Relaxed structures from a DFT study of these cases:
- an O vacancy with added 2 H near the interface of amorphous Al2O3 on amorphous InGaZn4O7
- an O vacancy near the interface of amorphous Al2O3 on amorphous InGaZn4O7

They can include metastable forms and reference structures, such as a clean host or a free molecule. Learned potentials proposed many of the starting structures, and made any amorphous part.

A periodic cell (Al52Ga11H2In11O154Zn44, charge +2), relaxed in HSE06:
274
Lattice="11 0 0 0 11 0 0 0 25.5228" pbc="T T T"
Al 3.592 1.39 0.084
Zn 3.651 4.382 0.104
Zn 2.418 6.877 0.13
Zn 5.112 8.589 0.133
O 2.156 0.362 0.188
O 5.641 4.044 0.196
Zn 0.618 1.482 0.306
O 8.782 7.837 0.336
O 6.921 9.639 0.319
Ga 6.604 0.44 0.432
Al 10.677 4.685 0.387
In 7.424 5.702 0.7
Zn 10.678 7.889 0.712
O 3.225 8.786 0.725
O 5.947 7.245 1.285
Zn 8.618 2.168 1.405
O 3.027 5.647 1.424
O 4.016 1.894 1.723
O 10.437 1.538 1.878
O 6.856 1.226 2.06
O 7.822 3.805 2.102
In 7.706 8.378 2.1
O 10.854 4.547 2.173
In 5.783 3.138 2.293
O 0.894 7.614 2.266
Zn 4.501 6.539 2.368
Zn 1.415 5.727 2.567
O 8.261 6.421 2.559
Zn 2.459 8.875 2.58
Zn 10.731 10.845 2.765
O 9.553 9.289 2.946
Ga 3.079 0.961 3.047
O 1.713 10.647 3.06
Zn 0.328 2.809 3.181
O 4.92 4.863 3.271
In 8.939 4.775 3.63
O 3.83 7.896 3.643
O 6.973 9.562 3.582
Zn 10.6 7.776 3.726
Zn 6.311 0.605 3.849
O 2.188 2.439 3.791
O 4.397 10.995 3.855
O 5.582 2.512 4.355
Zn 5.337 8.905 4.436
O 1.989 5.46 4.456
In 3.47 3.863 4.593
Ga 8.663 9.983 4.566
O 10.224 3.368 4.729
O 10.303 0.131 4.759
Zn 5.825 5.676 4.796
O 9.966 6.291 4.959
O 0.979 8.402 5.03
Zn 2.648 7.294 5.102
Zn 1.095 10.359 5.07
O 7.695 0.391 5.322
O 7.622 4.97 5.325
O 6.389 7.336 5.531
Zn 4.266 0.4 5.746
In 0.401 4.84 5.728
O 8.97 8.605 5.753
Zn 9.435 1.536 5.888
Ga 8.165 6.835 5.88
O 4.664 4.626 6.054
O 2.4 0.169 6.249
In 6.46 3.192 6.179
O 5.158 9.704 6.195
O 1.805 3.571 6.671
In 10.743 7.958 6.7
O 3.265 7.705 6.886
Zn 6.685 10.784 6.907
O 5.388 1.418 7.004
Zn 1.525 1.659 7
O 8.185 2.385 7.147
Zn 5.314 8.064 7.174
O 0.558 6.134 7.444
Zn 2.732 9.55 7.472
O 10.716 1.445 7.583
O 8.782 6.913 7.717
O 0.765 9.326 7.771
Zn 4.678 5.082 7.941
O 6.24 3.998 8.188
Zn 2.314 6.795 8.272
Zn 4.237 1.165 8.538
Zn 9.691 2.832 8.506
Ga 1.965 3.831 8.509
O 5.606 6.725 8.505
O 6.877 9.701 8.491
Zn 0.022 10.843 8.64
Zn 6.994 2.316 8.787
Zn 7.294 5.599 8.796
O 2.599 2.14 8.913
O 3.87 10.272 8.908
Zn 10.235 5.697 8.971
O 3.117 5.111 9.115
In 8.393 8.492 9.147
O 8.775 4.44 9.296
O 0.404 3.991 9.427
O 9.546 10.117 9.803
O 5.667 1.38 9.916
O 2.344 7.691 9.943
Zn 5.727 10.233 10.047
O 8.605 2.001 10.084
O 1.257 0.006 10.218
O 10.334 7.12 10.322
O 7.503 7.092 10.385
Zn 5.509 7.277 10.35
In 2.879 9.592 10.646
Ga 8.58 0.359 10.877
In 2.219 1.708 10.977
Ga 8.436 3.64 11.058
Ga 0.998 7.247 11.072
Zn 3.429 5.103 11.173
O 4.775 8.836 11.236
O 6.618 3.832 11.3
Ga 5.423 2.425 11.382
Zn 0.441 4.315 11.377
Zn 10.947 10.177 11.365
O 7.12 10.486 11.418
O 3.736 3.179 11.595
Zn 8.858 6.882 11.743
O 9.639 4.839 11.781
O 3.457 0.267 11.856
O 4.895 6.131 11.893
O 1.666 5.757 12.053
O 1.001 8.777 12.063
O 0.745 2.57 12.191
O 9.761 0.325 12.307
Zn 6.394 5.234 12.668
O 8.442 2.572 12.891
Zn 4.669 7.801 12.945
O 5.627 1.594 13.136
Zn 7.526 9.694 13.056
Ga 10.172 1.959 13.172
O 8.896 8.346 13.203
Al 4.131 0.52 13.432
O 7.965 6.021 13.472
Zn 10.748 8.536 13.619
Zn 9.689 5.225 13.706
O 2.958 7.56 13.899
Zn 4.264 3.244 13.984
Al 1.945 6.088 13.992
Ga 7.087 2.437 14.102
Zn 1.568 2.678 14.139
O 6.265 8.271 14.093
O 2.733 4.468 14.218
O 0.162 6.655 14.203
O 3.177 1.625 14.326
O 6.137 4.056 14.253
O 10.528 3.71 14.358
O 4.191 9.983 14.374
O 0.12 1.315 14.571
Al 7.786 7.357 14.629
O 1.022 9.61 14.638
Al 2.668 9.012 14.82
O 7.062 10.573 14.805
Al 5.718 9.531 15.276
Al 0.312 10.934 15.51
O 7.695 1.9 15.799
Al 5.918 4.809 15.926
O 1.796 6.035 15.94
O 6.842 6.413 15.911
O 9.045 7.814 15.855
Al 0.169 6.734 16.032
Al 8.065 0.204 16.057
O 4.624 3.321 16.085
Al 10.726 3.772 16.072
Al 2.931 4.517 16.078
O 4.361 5.771 16.123
O 9.689 10.492 16.098
O 1.457 3.281 16.221
O 10.142 5.407 16.573
O 2.826 9.137 16.551
O 4.925 0.124 16.86
O 1.311 0.344 16.891
O 7.418 4.258 16.921
O 6.151 8.886 16.896
Al 9.684 8.944 16.99
O 0.285 8.167 17.13
Al 4.814 1.973 17.178
O 9.84 2.864 17.234
Al 3.102 10.813 17.28
Al 1.571 2.006 17.439
Al 6.511 7.234 17.442
Al 7.916 2.635 17.526
Al 8.644 5.375 17.547
Al 3.675 6.25 17.697
O 7.575 0.04 17.753
O 3.226 1.596 17.769
O 3.077 4.6 17.902
Al 1.773 8.658 18.11
Al 5.976 10.281 18.125
O 6.133 2.499 18.229
O 7.877 6.706 18.42
O 5.218 6.591 18.47
O 9.326 9.503 18.634
O 2.561 7.209 18.664
O 2.833 9.966 18.786
O 1.013 2.803 18.867
O 8.714 1.962 19.078
Al 10.165 3.108 19.14
O 9.154 4.609 19.094
Al 8.82 0.205 19.26
H 5.557 0.478 19.337
Al 2.415 3.912 19.354
O 5.272 9.164 19.375
O 0.674 8.83 19.733
Al 5.716 3.227 19.782
O 1.333 5.186 19.921
Al 9.942 8.525 19.939
H 5.817 8.703 20.044
O 3.91 3.192 20.08
O 6.524 4.781 20.073
Al 8.202 5.678 20.203
Al 5.392 6.162 20.198
O 10.541 0.463 20.316
Al 2.329 6.774 20.425
O 9.45 6.977 20.432
Al 3.694 9.833 20.351
O 7.715 10.818 20.59
O 3.788 5.756 20.736
Al 0.844 10.3 20.712
O 2.395 0.078 20.916
O 10.597 3.243 20.941
Al 6.15 0.495 20.995
O 5.848 2.205 21.203
O 6.292 7.231 21.194
O 3.045 8.374 21.196
Al 0.722 4.606 21.479
O 9.436 9.177 21.512
O 4.905 10.396 21.538
Al 10.639 1.668 21.725
Al 4.104 2.756 21.855
O 1.6 6.266 22.018
O 2.308 3.748 22.097
O 8.454 5.658 22.078
Al 9 7.425 22.167
Al 8.469 10.523 22.228
O 9.134 1.244 22.492
O 0.692 10.246 22.498
Al 2.211 0.449 22.647
Al 3.34 5.334 22.558
O 3.792 1.331 22.828
O 6.777 0.348 22.921
O 4.735 4.109 22.864
O 0.975 1.762 22.957
Al 6.04 7.3 22.984
Al 3.432 8.317 22.967
O 10.833 4.762 23.075
O 4.279 6.751 23.096
O 7.654 8.123 23.184
O 10.429 7.557 23.269
Al 4.879 10.777 23.315
O 7.582 3.47 23.42
Al 8.997 4.669 23.4
Al 7.808 1.733 23.518
Al 0.821 6.415 23.64
Al 10.715 9.302 23.589
O 3.062 10.108 23.579
O 5.162 8.893 23.699
Al 1.604 3.38 23.831
O 9.128 10.061 23.89
Al 6.078 4.328 23.97
O 2.027 7.909 24.049
O 2.34 5.159 24.139
O 6.592 5.982 24.173
Al 8.084 8.913 24.681
O 2.945 2.789 24.871
O 5 0.476 25.043
Al 2.133 9.639 25.095
O 7.956 1.442 25.221
O 0.387 3.252 25.192
O 9.072 4.852 25.177
O 0.371 9.471 25.246
O 0.425 6.219 25.441

A periodic cell (Al52Ga11H2In11O154Zn44), relaxed in HSE06:
274
Lattice="11 0 0 0 11 0 0 0 25.5228" pbc="T T T"
Al 3.62 1.341 0.021
Zn 3.578 4.393 0.046
Zn 0.562 1.342 0.192
O 5.532 3.914 0.172
O 8.563 7.767 0.173
Al 10.69 4.58 0.336
Zn 2.257 6.972 0.347
Zn 5.087 8.635 0.308
Ga 6.617 0.486 0.493
Zn 10.518 7.893 0.459
O 6.969 9.713 0.547
In 7.556 5.822 0.65
O 3.206 8.842 0.752
Zn 8.614 2.265 1.418
O 2.999 5.617 1.426
O 5.992 7.21 1.382
O 3.976 1.839 1.681
O 10.436 1.545 1.826
O 6.858 1.339 2.098
O 7.78 3.945 2.064
O 10.871 4.473 2.119
O 0.871 7.603 2.108
In 7.734 8.443 2.097
In 5.729 3.192 2.262
Zn 4.47 6.526 2.371
O 8.597 6.558 2.528
Zn 1.365 5.702 2.565
Zn 2.382 8.901 2.597
Zn 10.725 10.881 2.785
O 9.537 9.345 2.936
Ga 3.065 0.959 3.042
O 1.688 10.681 3.037
Zn 0.336 2.789 3.157
O 4.88 4.876 3.301
In 8.938 4.817 3.626
Zn 10.513 7.712 3.562
O 3.8 7.915 3.617
O 6.96 9.577 3.624
O 4.403 0.012 3.848
O 2.189 2.451 3.78
Zn 6.308 0.64 3.856
O 5.55 2.54 4.359
O 1.964 5.467 4.441
Zn 5.292 8.941 4.438
In 3.442 3.864 4.631
Ga 8.641 10.002 4.58
O 10.214 3.394 4.689
O 10.276 0.153 4.773
Zn 5.765 5.715 4.828
O 0.931 8.384 4.882
O 9.963 6.304 4.996
Zn 2.616 7.317 5.078
Zn 1.023 10.331 5.189
O 7.676 0.415 5.349
O 7.588 5.014 5.281
O 6.352 7.366 5.557
Zn 4.262 0.47 5.733
In 0.39 4.837 5.729
O 8.932 8.621 5.762
Zn 9.422 1.539 5.929
Ga 8.129 6.858 5.896
O 4.645 4.641 6.08
O 2.409 0.226 6.211
In 6.449 3.221 6.18
O 5.096 9.742 6.196
In 10.741 7.948 6.606
O 1.809 3.589 6.668
O 3.251 7.733 6.851
Zn 6.638 10.806 6.911
O 5.377 1.458 7.025
Zn 1.519 1.666 7.035
O 8.187 2.452 7.14
Zn 5.328 8.133 7.23
O 0.562 6.167 7.41
O 0.741 9.472 7.503
Zn 2.765 9.589 7.461
O 10.7 1.474 7.596
O 8.744 6.915 7.72
Zn 4.688 5.123 7.968
O 6.257 4.047 8.188
Zn 2.328 6.793 8.238
Zn 9.699 2.865 8.543
Ga 1.974 3.84 8.524
O 5.607 6.761 8.54
O 6.771 9.653 8.452
Zn 4.238 1.189 8.582
Zn 0.044 10.841 8.656
Zn 6.99 2.369 8.8
Zn 7.311 5.635 8.833
O 2.557 2.124 8.894
O 3.84 10.307 8.931
Zn 10.251 5.73 8.952
O 3.119 5.128 9.111
In 8.333 8.517 9.136
O 8.79 4.477 9.343
O 0.397 4.024 9.41
O 9.508 10.13 9.697
O 5.685 1.41 9.939
O 2.367 7.748 9.857
O 8.557 2.051 10.074
Zn 5.705 10.245 10.093
O 10.464 7.127 10.272
O 1.178 10.971 10.265
O 7.548 7.099 10.416
Zn 5.538 7.282 10.404
In 2.855 9.617 10.701
Ga 8.562 0.377 10.812
In 2.154 1.693 10.983
Ga 8.425 3.689 11.105
Ga 1.102 7.27 11.067
Zn 3.482 5.105 11.237
O 4.77 8.848 11.249
Ga 5.404 2.475 11.402
O 6.607 3.895 11.372
Zn 0.413 4.419 11.374
Zn 10.785 9.975 11.406
O 7.178 10.392 11.373
O 3.704 3.181 11.481
Zn 8.995 6.963 11.735
O 3.482 0.313 11.842
O 9.604 4.941 11.845
O 4.954 6.149 11.952
O 1.207 8.818 12.047
O 0.736 2.677 12.138
O 1.724 5.778 12.05
O 9.786 0.437 12.159
O 9.421 8.661 12.653
Zn 6.468 5.298 12.794
O 8.476 2.66 12.888
Zn 4.755 7.86 12.988
Zn 7.762 9.595 13.028
O 5.634 1.644 13.144
Ga 10.204 1.985 13.096
Al 4.123 0.543 13.438
O 7.999 6.232 13.623
Zn 0.039 8.589 13.702
Zn 9.665 5.263 13.798
O 3.037 7.546 13.899
Al 2.021 6.085 14.03
Ga 7.127 2.439 14.11
Zn 4.317 3.252 14.135
O 6.357 8.351 14.119
Zn 1.574 2.718 14.155
O 2.754 4.451 14.242
O 0.228 6.668 14.206
O 3.188 1.67 14.301
O 0.224 1.241 14.366
O 10.572 3.733 14.404
O 6.179 4.072 14.367
O 4.259 10.016 14.396
O 7.247 10.669 14.613
O 1.276 9.629 14.849
Al 7.57 7.317 14.981
Al 2.889 8.926 14.971
Al 5.841 9.791 15.284
Al 0.421 0.025 15.529
O 7.843 1.924 15.745
O 9.047 7.828 15.825
Al 8.223 0.228 15.934
O 9.778 10.414 15.924
O 1.816 6.021 15.976
Al 0.166 6.691 16.021
Al 10.781 3.764 16.125
Al 5.907 4.789 16.083
O 4.359 5.709 16.056
O 4.567 3.24 16.209
Al 2.963 4.485 16.168
O 6.806 6.391 16.243
O 1.527 3.295 16.287
O 5.399 0.175 16.641
O 10.099 5.404 16.574
O 3.165 8.418 16.626
O 6.471 8.936 16.709
O 0.955 0.655 16.983
O 7.403 4.154 16.991
O 0.292 8.14 17.044
Al 9.73 8.968 16.954
Al 4.85 1.782 17.163
O 9.862 2.877 17.264
Al 3.526 6.539 17.443
Al 7.979 2.521 17.541
Al 8.564 5.355 17.547
Al 1.692 2.045 17.562
O 7.881 0.097 17.686
Al 6.473 7.505 17.818
Al 1.838 8.604 17.807
O 3.332 1.418 18.038
O 3.083 4.773 17.959
Al 6.273 10.285 17.999
O 6.168 2.377 18.228
O 5.015 6.708 18.48
O 7.803 6.594 18.554
O 2.389 7.209 18.651
O 9.515 9.438 18.667
O 1.743 10.025 18.772
O 1.125 2.965 18.946
Al 3.102 0.049 19.148
O 8.805 1.938 19.129
Al 10.217 3.099 19.114
O 9.178 4.588 19.107
O 6.196 8.896 19.112
H 4.209 9.918 19.055
Al 9.028 0.179 19.253
H 5.775 0.345 19.308
Al 2.526 4.231 19.516
Al 5.733 3.16 19.726
O 3.953 3.158 20.106
O 6.429 4.765 20.057
O 1.129 5.308 20.084
Al 5.175 6.021 20.105
Al 9.956 8.478 20.068
Al 8.166 5.621 20.153
O 10.644 0.276 20.316
O 0.666 8.331 20.276
Al 1.998 6.974 20.362
Al 4.985 8.768 20.447
O 9.271 6.995 20.482
Al 1.057 10.086 20.492
O 3.567 5.604 20.646
O 7.9 10.83 20.595
O 2.42 0.282 20.758
Al 6.3 0.426 20.948
O 10.543 3.051 20.951
O 3.282 8.343 20.983
O 5.916 2.127 21.143
O 5.807 7.275 21.179
Al 0.579 4.379 21.439
O 5.25 10.13 21.53
Al 10.752 1.466 21.692
O 9.538 9.159 21.675
Al 4.251 2.652 21.831
O 2.197 3.776 22.047
O 8.37 5.532 22.034
O 1.837 6.615 22.162
Al 9.025 7.282 22.209
Al 8.5 10.504 22.247
O 0.909 10.084 22.41
Al 2.344 0.307 22.546
Al 3.283 5.341 22.518
O 9.275 1.16 22.59
O 3.931 1.169 22.739
Al 2.981 8.062 22.74
O 4.71 4.089 22.823
O 6.858 0.356 22.909
O 1.096 1.631 22.91
O 10.79 4.811 22.979
Al 5.962 7.253 23.047
O 7.638 7.923 23.024
O 4.21 6.827 23.173
O 10.427 7.469 23.302
Al 5.036 10.594 23.311
O 7.552 3.388 23.417
Al 8.959 4.583 23.352
Al 10.619 9.277 23.41
O 3.251 9.855 23.457
Al 7.902 1.675 23.558
Al 0.821 6.348 23.668
Al 1.659 3.269 23.772
O 8.97 9.95 23.912
Al 6.038 4.24 23.998
O 5.739 8.917 24.012
O 2.283 5.089 24.103
O 6.525 5.902 24.199
O 1.935 7.878 24.208
Al 7.701 8.886 24.545
O 3.019 2.74 24.771
O 5.052 0.435 25.023
Al 2.114 9.574 24.989
O 0.393 3.16 25.09
O 9.077 4.746 25.129
O 0.296 9.521 25.113
O 7.996 1.45 25.27
O 0.356 6.148 25.438
O 2.174 0.318 25.491

A periodic cell (Al52Ga11H2In11O154Zn44), relaxed in HSE06:
274
Lattice="11 0 0 0 11 0 0 0 25.5228" pbc="T T T"
O 2.235 0.255 0.059
Al 3.648 1.303 0.065
Zn 3.646 4.307 0.141
O 5.589 3.84 0.183
Zn 2.382 6.842 0.236
O 8.615 7.76 0.202
Zn 5.124 8.636 0.321
Al 10.686 4.611 0.413
Ga 6.676 0.477 0.453
Zn 10.572 7.881 0.53
O 7.016 9.702 0.539
In 7.57 5.807 0.665
O 3.236 8.747 0.763
Zn 8.673 2.227 1.393
O 6.005 7.204 1.377
O 3.03 5.573 1.455
O 4.022 1.831 1.708
O 10.489 1.516 1.758
O 6.907 1.299 2.077
O 7.836 3.894 2.062
In 7.76 8.43 2.101
O 10.846 4.512 2.199
O 0.865 7.601 2.167
In 5.801 3.153 2.27
Zn 4.501 6.516 2.381
O 8.533 6.521 2.548
Zn 1.383 5.722 2.572
Zn 2.409 8.856 2.586
Zn 10.74 10.867 2.712
O 9.566 9.327 2.933
Ga 3.083 0.941 3.037
O 1.714 10.643 3.048
Zn 0.344 2.755 3.114
O 4.931 4.854 3.286
In 8.966 4.789 3.626
Zn 10.545 7.725 3.626
O 3.827 7.893 3.632
O 6.988 9.569 3.625
Zn 6.328 0.61 3.84
O 2.2 2.427 3.781
O 4.415 10.994 3.858
O 5.588 2.518 4.35
O 1.995 5.453 4.445
Zn 5.33 8.914 4.439
In 3.478 3.848 4.584
Ga 8.68 10.008 4.572
O 10.305 0.157 4.736
O 10.236 3.344 4.7
Zn 5.802 5.692 4.822
O 0.961 8.389 4.941
O 9.983 6.286 4.992
Zn 2.639 7.3 5.089
Zn 1.079 10.351 5.065
O 7.706 0.413 5.342
O 7.618 4.988 5.29
O 6.378 7.345 5.555
Zn 4.259 0.421 5.745
In 0.411 4.813 5.712
O 8.97 8.612 5.745
Zn 9.449 1.565 5.888
Ga 8.159 6.846 5.881
O 4.654 4.622 6.061
O 2.395 0.178 6.226
In 6.462 3.202 6.173
O 5.143 9.724 6.191
In 10.761 7.951 6.642
O 1.803 3.566 6.681
O 3.264 7.727 6.86
Zn 6.667 10.807 6.904
O 5.375 1.443 7.014
Zn 1.522 1.649 7.02
O 8.191 2.423 7.146
Zn 5.326 8.117 7.222
O 0.576 6.138 7.405
Zn 2.729 9.565 7.484
O 10.705 1.464 7.591
O 8.755 6.918 7.713
O 0.747 9.375 7.681
Zn 4.682 5.105 7.948
O 6.258 4.039 8.177
Zn 2.331 6.784 8.238
Zn 9.691 2.845 8.537
Ga 1.962 3.83 8.525
O 5.586 6.75 8.536
O 6.787 9.675 8.468
Zn 4.237 1.183 8.568
Zn 0.026 10.849 8.661
Zn 6.993 2.36 8.792
Zn 7.299 5.636 8.818
O 2.567 2.125 8.906
Zn 10.252 5.708 8.921
O 3.841 10.302 8.924
O 3.12 5.109 9.11
In 8.347 8.523 9.121
O 8.786 4.473 9.322
O 0.4 4.008 9.444
O 9.487 10.152 9.726
O 5.675 1.429 9.931
O 2.422 7.709 9.878
O 8.56 2.055 10.093
Zn 5.706 10.259 10.095
O 10.456 7.121 10.226
O 1.175 10.998 10.269
O 7.517 7.104 10.383
Zn 5.501 7.304 10.391
In 2.843 9.629 10.684
Ga 8.557 0.391 10.86
In 2.153 1.716 10.98
Ga 1.088 7.274 11.023
Ga 8.412 3.703 11.086
Zn 3.456 5.133 11.207
O 6.597 3.924 11.344
O 4.754 8.869 11.256
Ga 5.407 2.494 11.387
Zn 0.392 4.425 11.396
Zn 10.79 10.002 11.382
O 7.134 10.466 11.417
O 3.709 3.212 11.528
Zn 8.973 6.955 11.67
O 3.484 0.34 11.819
O 9.576 4.962 11.831
O 4.902 6.185 11.956
O 1.184 8.812 12.005
O 1.694 5.807 12.066
O 9.804 0.446 12.2
O 0.731 2.676 12.171
O 9.347 8.661 12.56
Zn 6.448 5.345 12.742
O 8.451 2.671 12.892
Zn 4.659 7.891 12.998
Zn 7.697 9.567 13.019
Ga 10.172 2.011 13.122
O 5.627 1.676 13.151
Al 4.107 0.587 13.418
O 7.952 6.283 13.604
Zn 10.919 8.573 13.623
Zn 9.609 5.339 13.784
Zn 4.314 3.304 14.02
Al 1.978 6.136 14.017
O 2.978 7.616 14.012
Ga 7.115 2.472 14.127
Zn 1.555 2.768 14.107
O 6.266 8.35 14.109
O 2.779 4.525 14.207
O 0.187 6.714 14.226
O 3.159 1.73 14.253
O 6.199 4.13 14.32
O 10.55 3.832 14.351
O 4.181 10.056 14.36
O 0.096 1.394 14.534
O 1.1 9.697 14.652
O 7.268 10.571 14.654
Al 2.725 9.082 14.947
Al 7.491 7.345 14.963
Al 5.767 9.797 15.267
Al 0.364 0.034 15.5
O 7.783 1.89 15.774
O 8.923 7.966 15.775
Al 8.129 0.184 16.018
Al 5.912 4.809 16.048
O 1.79 6.006 15.962
Al 0.18 6.683 16.037
O 4.631 3.335 16.108
Al 10.736 3.783 16.068
Al 2.941 4.521 16.081
O 4.346 5.765 16.142
O 9.785 10.525 16.124
O 1.493 3.322 16.197
O 6.82 6.4 16.269
O 5.388 0.272 16.469
O 10.063 5.428 16.56
O 6.105 8.871 16.742
O 2.772 9.147 16.703
O 1.392 0.501 16.799
O 7.421 4.167 16.935
Al 9.663 8.961 16.971
Al 4.932 1.881 17.05
O 0.22 8.101 17.096
O 9.89 2.833 17.212
Al 1.744 2.084 17.432
Al 7.977 2.562 17.52
Al 8.543 5.37 17.545
Al 2.957 10.737 17.613
Al 3.668 6.227 17.702
O 7.697 10.9 17.711
O 3.381 1.501 17.763
O 3.054 4.588 17.941
Al 6.443 7.484 17.871
Al 5.964 10.241 18.017
Al 1.621 8.555 18.137
O 6.18 2.411 18.209
H 4.285 10.161 18.373
O 5.135 6.485 18.601
O 7.819 6.583 18.601
O 2.528 7.16 18.616
O 9.406 9.318 18.668
O 1.096 2.864 18.843
O 1.921 10.125 18.891
O 8.779 1.84 19.027
Al 10.206 2.993 19.088
O 9.176 4.503 19.068
Al 8.882 0.057 19.219
O 6.065 8.82 19.162
H 5.729 0.336 19.362
Al 2.461 3.994 19.466
Al 5.726 3.079 19.761
O 0.754 8.342 19.972
Al 10.002 8.426 20.047
O 3.93 3.132 20.108
O 6.508 4.649 20.138
O 1.236 5.182 20.1
O 10.476 0.114 20.224
Al 8.245 5.552 20.174
Al 5.285 5.903 20.262
Al 2.154 6.85 20.38
Al 1.072 10.232 20.439
O 9.427 6.883 20.487
Al 5.046 8.659 20.59
O 7.826 10.741 20.602
O 3.637 5.609 20.74
O 10.628 2.952 20.911
Al 6.249 0.377 20.975
O 3.315 8.299 20.986
O 1.708 0.788 21.067
O 5.85 2.073 21.187
O 5.885 7.201 21.281
Al 0.624 4.283 21.472
Al 10.957 1.329 21.611
O 9.536 9.05 21.649
O 5.216 10.079 21.581
Al 4.15 2.607 21.85
O 8.403 5.494 22.041
O 2.218 3.653 22.137
O 1.827 6.589 22.158
Al 9.047 7.248 22.201
Al 8.567 10.474 22.193
O 0.936 9.909 22.401
O 9.363 1.104 22.505
Al 3.324 5.317 22.585
Al 2.229 0.317 22.694
O 3.867 1.098 22.736
O 4.722 4.046 22.838
Al 2.952 8.066 22.756
O 6.892 0.329 22.909
O 10.823 4.744 22.991
Al 5.982 7.217 23.141
O 7.675 7.843 23.089
O 4.203 6.838 23.222
O 0.979 1.547 23.346
O 10.428 7.409 23.323
Al 5.021 10.57 23.34
O 7.607 3.341 23.412
Al 8.989 4.553 23.371
Al 10.649 9.203 23.446
Al 7.997 1.621 23.506
O 3.239 9.82 23.506
Al 0.815 6.311 23.682
Al 1.664 3.264 23.898
O 9.015 9.917 23.877
Al 6.074 4.162 24
O 5.764 8.896 24.027
O 2.316 5.089 24.139
O 6.519 5.836 24.232
O 1.911 7.849 24.216
Al 7.759 8.868 24.554
O 3.076 2.713 24.808
O 5.08 0.416 25.031
Al 2.14 9.528 25.046
O 9.099 4.75 25.143
O 0.318 9.514 25.143
O 8.075 1.413 25.233
O 0.474 3.236 25.252
Zn 0.536 1.276 25.475
O 0.388 6.146 25.473
